Relaxed crystal structures

MnScO3 (P21/c), relaxed in PBE:
{"group": "P2_1/n", "cell": {"a": 5.07, "b": 5.361, "c": 7.963, "beta": 95.03}, "sites": [["Sc", "4e", 0.9749, 0.0719, 0.2731], ["Mn", "2b", 0.5, 0, 0], ["Mn", "2c", 0.5, 0, 0.5], ["O", "4e", 0.155, 0.4152, 0.2182], ["O", "4e", 0.6831, 0.3095, 0.0472], ["O", "4e", 0.7093, 0.3203, 0.396]]}

Gd3ScS6 (P21/m), relaxed in PBE:
{"group": "P2_1/m", "cell": {"a": 10.593, "b": 3.891, "c": 10.299, "beta": 90.3}, "sites": [["Sc", "2e", 0.9898, 0.25, 0.3154], ["Gd", "2e", 0.492, 0.25, 0.1882], ["Gd", "2e", 0.2988, 0.25, 0.4985], ["Gd", "2e", 0.8129, 0.25, 0.9966], ["S", "2e", 0.0436, 0.25, 0.8634], ["S", "2e", 0.5447, 0.25, 0.6253], ["S", "2e", 0.8943, 0.25, 0.5563], ["S", "2e", 0.3768, 0.25, 0.9454], ["S", "2e", 0.2221, 0.25, 0.2044], ["S", "2e", 0.739, 0.25, 0.3039]]}

Eu4MnS5 (I4/m), relaxed in PBE:
{"group": "I4/m", "cell": {"a": 9.028, "c": 5.769}, "sites": [["Mn", "2a", 0, 0, 0], ["Eu", "8h", 0.2021, 0.4026, 0], ["S", "2b", 0, 0, 0.5], ["S", "8h", 0.2867, 0.0952, 0]]}

Gd3ScS6 (Pmn21), relaxed in PBE:
{"group": "Pmn2_1", "cell": {"a": 3.882, "b": 7.314, "c": 15.08}, "sites": [["Gd", "2a", 0, 0.8854, 0.206], ["Gd", "2a", 0, 0.392, 0.3], ["Sc", "2a", 0, 0.5108, 0.5445], ["Gd", "2a", 0, 0.0248, 0.9585], ["S", "2a", 0, 0.7489, 0.3923], ["S", "2a", 0, 0.2814, 0.1022], ["S", "2a", 0, 0.1259, 0.5682], ["S", "2a", 0, 0.6255, 0.94], ["S", "2a", 0, 0.8985, 0.7816], ["S", "2a", 0, 0.4064, 0.714]]}

MnS (Fm-3m), relaxed in PBE:
{"group": "Fm-3m", "cell": {"a": 5.227}, "sites": [["Mn", "4a", 0, 0, 0], ["S", "4b", 0.5, 0.5, 0.5]]}

Gd3ScS6 (Pmn21), relaxed in PBE:
{"group": "Pmn2_1", "cell": {"a": 3.888, "b": 10.608, "c": 10.292}, "sites": [["Sc", "2a", 0, 0.7409, 0.312], ["Gd", "2a", 0, 0.2412, 0.1852], ["Gd", "2a", 0, 0.0546, 0.5016], ["Gd", "2a", 0, 0.5573, 0.9992], ["S", "2a", 0, 0.7947, 0.8744], ["S", "2a", 0, 0.2925, 0.6362], ["S", "2a", 0, 0.6342, 0.5461], ["S", "2a", 0, 0.1365, 0.9366], ["S", "2a", 0, 0.9755, 0.1987], ["S", "2a", 0, 0.4854, 0.2968]]}
